Relaxed surfaces of FeSnB2O6 (R-3)

Miller indices refer to the conventional cell with roughly a = 4.8 Å, c = 15.4 Å. A slab's termination, or an adsorbate's site, needn't be the most stable one. Unless it was free, the lattice is the bulk crystal's, which may come from another functional.

A (10-14) slab (12 B, 6 Fe, 36 O and 6 Sn atoms), relaxed in r2SCAN:
60
Lattice="8.7726 0 0 3.6618 8.0115 0 0 0 21.5747" pbc="T T F"
O 7.321 0.045 7.208
O 2.482 0.685 7.244
O 4.766 4.05 7.208
O 8.699 4.691 7.244
O 2.18 3.004 7.843
O 8.397 7.01 7.843
B 2.878 1.781 7.882
O 6.585 2.676 7.929
B 9.095 5.786 7.882
O 4.029 6.682 7.929
Fe 8.77 2.92 8.013
B 5.878 3.871 7.978
Fe 6.215 6.925 8.013
B 12.095 7.877 7.978
Sn 5.713 0.796 8.121
Sn 3.158 4.802 8.121
O 4.028 1.765 8.719
O 10.245 5.77 8.719
O 8.846 0.892 8.836
O 6.29 4.897 8.836
O 6.294 0.432 10.032
O 8.603 3.582 10.016
O 3.738 4.438 10.032
O 6.047 7.588 10.016
Sn 0.717 0.487 10.787
B 6.691 1.509 10.8
O 1.699 2.314 10.782
Fe 3.825 2.49 10.787
O 5.951 2.665 10.793
B 9.732 3.47 10.775
Sn 6.934 4.493 10.787
B 4.135 5.515 10.8
O 7.917 6.32 10.781
Fe 10.042 6.496 10.787
O 3.396 6.671 10.793
B 7.177 7.476 10.775
O 3.912 0.542 11.543
O 10.129 4.548 11.543
O 7.82 1.397 11.559
O 5.265 5.403 11.559
O 1.36 0.082 12.739
O 7.577 4.088 12.739
O 3.623 3.215 12.856
O 9.84 7.221 12.856
Sn 4.493 0.178 13.453
Sn 1.937 4.183 13.454
B 1.773 1.109 13.597
Fe 7.653 2.06 13.562
O 1.066 2.304 13.646
B 7.99 5.115 13.597
Fe 5.097 6.066 13.562
O 7.283 6.309 13.645
O 5.47 1.976 13.732
B 4.772 3.199 13.693
O 2.915 5.982 13.732
B 10.989 7.205 13.693
O 7.724 0.289 14.331
O 5.169 4.295 14.331
O 2.884 0.929 14.367
O 9.102 4.935 14.367

A (10-14) slab with OH added as an adsorbate (12 B, 6 Fe, 1 H, 37 O and 6 Sn atoms, net moment 0.1 μB), relaxed in r2SCAN with the first 36 atoms held:
62
Lattice="8.7726 0 0 3.6618 8.0115 0 0 0 21.5747" pbc="T T F"
O 7.321 0.045 5.958
O 2.482 0.685 5.994
O 4.766 4.05 5.958
O 8.699 4.691 5.994
B 2.878 1.781 6.632
O 2.18 3.004 6.593
B 9.095 5.786 6.632
O 8.397 7.01 6.593
O 6.585 2.676 6.679
B 5.878 3.871 6.728
O 4.029 6.682 6.679
B 12.095 7.877 6.728
Fe 8.77 2.92 6.763
Fe 6.215 6.925 6.763
Sn 5.713 0.796 6.871
Sn 3.158 4.802 6.871
O 4.028 1.765 7.469
O 10.245 5.77 7.469
O 8.846 0.892 7.586
O 6.29 4.897 7.586
O 6.294 0.432 8.782
O 8.603 3.582 8.766
O 3.738 4.438 8.782
O 6.047 7.588 8.766
Sn 0.717 0.487 9.537
B 6.691 1.509 9.55
O 1.699 2.314 9.532
Fe 3.825 2.49 9.537
O 5.951 2.665 9.543
B 9.732 3.47 9.525
Sn 6.934 4.493 9.537
B 4.135 5.515 9.55
O 7.917 6.32 9.531
Fe 10.042 6.496 9.537
O 3.396 6.671 9.543
B 7.177 7.476 9.525
O 3.92 0.541 10.278
O 7.815 1.397 10.31
O 10.13 4.527 10.328
O 5.272 5.42 10.293
O 1.353 0.039 11.465
O 3.663 3.217 11.486
O 7.553 4.08 11.461
O 9.839 7.259 11.562
Sn 4.48 0.182 12.193
B 1.728 1.095 12.311
Fe 7.667 2.079 12.278
O 9.762 2.254 12.319
B 4.784 3.202 12.338
B 7.966 5.138 12.296
Fe 5.07 6.06 12.259
O 7.223 6.328 12.32
Sn 1.996 4.155 12.409
O 2.961 6.051 12.365
B 11.009 7.237 12.373
O 5.482 1.974 12.455
O 5.252 4.313 12.912
O 7.716 0.333 13.027
O 9.063 5.007 13.043
O 2.854 0.946 13.077
O 2.696 3.783 14.202
H 2.624 2.84 14.384

A (10-14) slab with OH added as an adsorbate (12 B, 6 Fe, 1 H, 37 O and 6 Sn atoms, net moment 0.4 μB), relaxed in r2SCAN with the first 36 atoms held:
62
Lattice="8.7726 0 0 3.6618 8.0115 0 0 0 21.5747" pbc="T T F"
O 7.321 0.045 5.958
O 2.482 0.685 5.994
O 4.766 4.05 5.958
O 8.699 4.691 5.994
B 2.878 1.781 6.632
O 2.18 3.004 6.593
B 9.095 5.786 6.632
O 8.397 7.01 6.593
O 6.585 2.676 6.679
B 5.878 3.871 6.728
O 4.029 6.682 6.679
B 12.095 7.877 6.728
Fe 8.77 2.92 6.763
Fe 6.215 6.925 6.763
Sn 5.713 0.796 6.871
Sn 3.158 4.802 6.871
O 4.028 1.765 7.469
O 10.245 5.77 7.469
O 8.846 0.892 7.586
O 6.29 4.897 7.586
O 6.294 0.432 8.782
O 8.603 3.582 8.766
O 3.738 4.438 8.782
O 6.047 7.588 8.766
Sn 0.717 0.487 9.537
B 6.691 1.509 9.55
O 1.699 2.314 9.532
Fe 3.825 2.49 9.537
O 5.951 2.665 9.543
B 9.732 3.47 9.525
Sn 6.934 4.493 9.537
B 4.135 5.515 9.55
O 7.917 6.32 9.531
Fe 10.042 6.496 9.537
O 3.396 6.671 9.543
B 7.177 7.476 9.525
O 3.909 0.529 10.306
O 7.814 1.396 10.312
O 10.128 4.538 10.304
O 5.284 5.436 10.279
O 3.685 3.258 11.39
O 1.324 0.01 11.459
O 7.609 4.067 11.464
O 9.846 7.23 11.571
Sn 4.487 0.165 12.223
B 1.687 1.043 12.328
Fe 7.545 2.081 12.295
O 9.78 2.237 12.339
Sn 2.021 4.104 12.271
B 8.038 5.091 12.323
Fe 5.117 6.033 12.251
O 2.959 6.007 12.411
O 7.309 6.286 12.376
B 11.011 7.209 12.387
B 4.538 3.211 12.644
O 5.345 1.952 12.657
O 5.315 4.343 12.888
O 7.714 0.314 13.027
O 2.781 0.809 13.125
O 9.15 4.916 13.079
O 3.364 3.299 13.72
H 3.047 2.382 13.872

A (10-14) slab with OH added as an adsorbate (12 B, 6 Fe, 1 H, 37 O and 6 Sn atoms, net moment 1 μB), relaxed in r2SCAN with the first 36 atoms held:
62
Lattice="8.7726 0 0 3.6618 8.0115 0 0 0 21.5747" pbc="T T F"
O 7.321 0.045 5.958
O 2.482 0.685 5.994
O 4.766 4.05 5.958
O 8.699 4.691 5.994
B 2.878 1.781 6.632
O 2.18 3.004 6.593
B 9.095 5.786 6.632
O 8.397 7.01 6.593
O 6.585 2.676 6.679
B 5.878 3.871 6.728
O 4.029 6.682 6.679
B 12.095 7.877 6.728
Fe 8.77 2.92 6.763
Fe 6.215 6.925 6.763
Sn 5.713 0.796 6.871
Sn 3.158 4.802 6.871
O 4.028 1.765 7.469
O 10.245 5.77 7.469
O 8.846 0.892 7.586
O 6.29 4.897 7.586
O 6.294 0.432 8.782
O 8.603 3.582 8.766
O 3.738 4.438 8.782
O 6.047 7.588 8.766
Sn 0.717 0.487 9.537
B 6.691 1.509 9.55
O 1.699 2.314 9.532
Fe 3.825 2.49 9.537
O 5.951 2.665 9.543
B 9.732 3.47 9.525
Sn 6.934 4.493 9.537
B 4.135 5.515 9.55
O 7.917 6.32 9.531
Fe 10.042 6.496 9.537
O 3.396 6.671 9.543
B 7.177 7.476 9.525
O 3.926 0.542 10.279
O 7.818 1.392 10.313
O 10.132 4.546 10.289
O 5.255 5.403 10.333
O 1.382 0.101 11.473
O 7.601 4.074 11.483
O 3.637 3.218 11.575
O 9.837 7.203 11.591
Sn 4.495 0.161 12.186
Sn 1.945 4.163 12.189
B 1.796 1.119 12.329
Fe 7.666 2.044 12.306
B 8 5.101 12.339
O 5.499 1.953 12.415
O 1.059 2.303 12.407
B 4.798 3.166 12.384
O 2.939 5.968 12.396
O 7.266 6.286 12.394
B 10.991 7.184 12.412
Fe 5.107 6.092 12.578
O 5.219 4.248 13.032
O 7.706 0.255 13.088
O 2.942 1.015 13.057
O 9.124 4.955 13.098
O 4.913 6.944 14.155
H 4.125 7.506 14.223

A (10-14) slab (12 B, 6 Fe, 36 O and 6 Sn atoms), relaxed in HSE06+D4 with the first 36 atoms held:
60
Lattice="8.7726 0 0 3.6618 8.0115 0 0 0 21.5747" pbc="T T F"
O 7.321 0.045 5.958
O 2.482 0.685 5.994
O 4.766 4.05 5.958
O 8.699 4.691 5.994
B 2.878 1.781 6.632
O 2.18 3.004 6.593
B 9.095 5.786 6.632
O 8.397 7.01 6.593
O 6.585 2.676 6.679
B 5.878 3.871 6.728
O 4.029 6.682 6.679
B 12.095 7.877 6.728
Fe 8.77 2.92 6.763
Fe 6.215 6.925 6.763
Sn 5.713 0.796 6.871
Sn 3.158 4.802 6.871
O 4.028 1.765 7.469
O 10.245 5.77 7.469
O 8.846 0.892 7.586
O 6.29 4.897 7.586
O 6.294 0.432 8.782
O 8.603 3.582 8.766
O 3.738 4.438 8.782
O 6.047 7.588 8.766
Sn 0.717 0.487 9.537
B 6.691 1.509 9.55
O 1.699 2.314 9.532
Fe 3.825 2.49 9.537
O 5.951 2.665 9.543
B 9.732 3.47 9.525
Sn 6.934 4.493 9.537
B 4.135 5.515 9.55
O 7.917 6.32 9.531
Fe 10.042 6.496 9.537
O 3.396 6.671 9.543
B 7.177 7.476 9.525
O 3.914 0.535 10.288
O 7.822 1.395 10.297
O 10.132 4.541 10.288
O 5.266 5.4 10.297
O 1.365 0.092 11.467
O 7.583 4.098 11.467
O 3.617 3.218 11.623
O 9.834 7.224 11.623
Sn 4.49 0.169 12.18
Sn 1.935 4.175 12.18
B 1.783 1.109 12.328
Fe 7.654 2.047 12.303
B 8 5.114 12.328
Fe 5.099 6.052 12.302
O 1.086 2.303 12.389
B 4.774 3.185 12.442
O 7.303 6.309 12.389
B 10.991 7.191 12.442
O 5.457 1.954 12.461
O 2.902 5.96 12.461
O 7.747 0.262 13.074
O 2.891 0.907 13.094
O 5.192 4.268 13.074
O 9.108 4.912 13.094

A (10-14) slab with OH added as an adsorbate (12 B, 6 Fe, 1 H, 37 O and 6 Sn atoms, net moment 1 μB), relaxed in HSE06+D4 with the first 36 atoms held:
62
Lattice="8.7726 0 0 3.6618 8.0115 0 0 0 21.5747" pbc="T T F"
O 7.321 0.045 5.958
O 2.482 0.685 5.994
O 4.766 4.05 5.958
O 8.699 4.691 5.994
B 2.878 1.781 6.632
O 2.18 3.004 6.593
B 9.095 5.786 6.632
O 8.397 7.01 6.593
O 6.585 2.676 6.679
B 5.878 3.871 6.728
O 4.029 6.682 6.679
B 12.095 7.877 6.728
Fe 8.77 2.92 6.763
Fe 6.215 6.925 6.763
Sn 5.713 0.796 6.871
Sn 3.158 4.802 6.871
O 4.028 1.765 7.469
O 10.245 5.77 7.469
O 8.846 0.892 7.586
O 6.29 4.897 7.586
O 6.294 0.432 8.782
O 8.603 3.582 8.766
O 3.738 4.438 8.782
O 6.047 7.588 8.766
Sn 0.717 0.487 9.537
B 6.691 1.509 9.55
O 1.699 2.314 9.532
Fe 3.825 2.49 9.537
O 5.951 2.665 9.543
B 9.732 3.47 9.525
Sn 6.934 4.493 9.537
B 4.135 5.515 9.55
O 7.917 6.32 9.531
Fe 10.042 6.496 9.537
O 3.396 6.671 9.543
B 7.177 7.476 9.525
O 3.913 0.524 10.295
O 7.819 1.387 10.297
O 10.122 4.515 10.344
O 5.258 5.416 10.32
O 7.523 4.098 11.449
O 1.348 0.019 11.475
O 3.646 3.24 11.503
O 9.832 7.258 11.645
Sn 4.479 0.19 12.184
Fe 5.052 6.041 12.195
B 1.739 1.083 12.313
Fe 7.661 2.085 12.29
O 1.029 2.246 12.307
B 4.749 3.199 12.341
B 7.93 5.138 12.284
O 3.022 6.07 12.32
O 7.159 6.318 12.335
Sn 1.96 4.145 12.367
B 11.035 7.259 12.406
O 5.431 1.99 12.492
O 5.233 4.353 12.875
O 9.04 5.017 13.01
O 7.749 0.315 13.08
O 2.858 0.908 13.079
O 2.711 3.863 14.15
H 2.531 2.966 14.441
